Relaxed crystal structures

TiW3 (Immm), relaxed in r2SCAN:
{"group": "Immm", "cell": {"a": 3.159, "b": 4.448, "c": 9.016}, "sites": [["Ti", "2a", 0, 0, 0], ["W", "2c", 0.5, 0.5, 0], ["W", "4j", 0.5, 0, 0.2562]]}

Ta6W3Re (P21/m), relaxed in r2SCAN:
{"group": "P2_1/m", "cell": {"a": 7.916, "b": 4.57, "c": 9.706, "beta": 105.99}, "sites": [["Ta", "2e", 0.0459, 0.25, 0.4], ["Ta", "2e", 0.2532, 0.25, 0.9978], ["Ta", "2e", 0.3494, 0.25, 0.3011], ["Ta", "2e", 0.4468, 0.25, 0.604], ["Ta", "2e", 0.6508, 0.25, 0.1961], ["Ta", "2e", 0.853, 0.25, 0.8035], ["W", "2e", 0.1496, 0.25, 0.7], ["W", "2e", 0.7467, 0.25, 0.5002], ["W", "2e", 0.9524, 0.25, 0.101], ["Re", "2e", 0.5508, 0.25, 0.9]]}

V2WCr (Immm), relaxed in r2SCAN:
{"group": "Immm", "cell": {"a": 2.985, "b": 4.283, "c": 8.367}, "sites": [["V", "4i", 0, 0, 0.2573], ["W", "2b", 0, 0.5, 0.5], ["Cr", "2d", 0.5, 0, 0.5]]}

V2WCr (Immm), relaxed in PBEsol:
{"group": "Immm", "cell": {"a": 2.969, "b": 4.241, "c": 8.337}, "sites": [["V", "4i", 0, 0, 0.2563], ["W", "2b", 0, 0.5, 0.5], ["Cr", "2d", 0.5, 0, 0.5]]}

V2WCr (F-43m), relaxed in r2SCAN:
{"group": "F-43m", "cell": {"a": 5.979}, "sites": [["V", "4a", 0, 0, 0], ["V", "4c", 0.25, 0.25, 0.25], ["Cr", "4b", 0.5, 0.5, 0.5], ["W", "4d", 0.75, 0.75, 0.75]]}

WNiB2 (Pnma), relaxed in r2SCAN:
{"group": "Pnma", "cell": {"a": 5.998, "b": 3.053, "c": 7.936}, "sites": [["W", "4c", 0.1264, 0.25, 0.1249], ["Ni", "4c", 0.0038, 0.25, 0.6187], ["B", "4c", 0.1746, 0.25, 0.8294], ["B", "4c", 0.2362, 0.25, 0.4214]]}
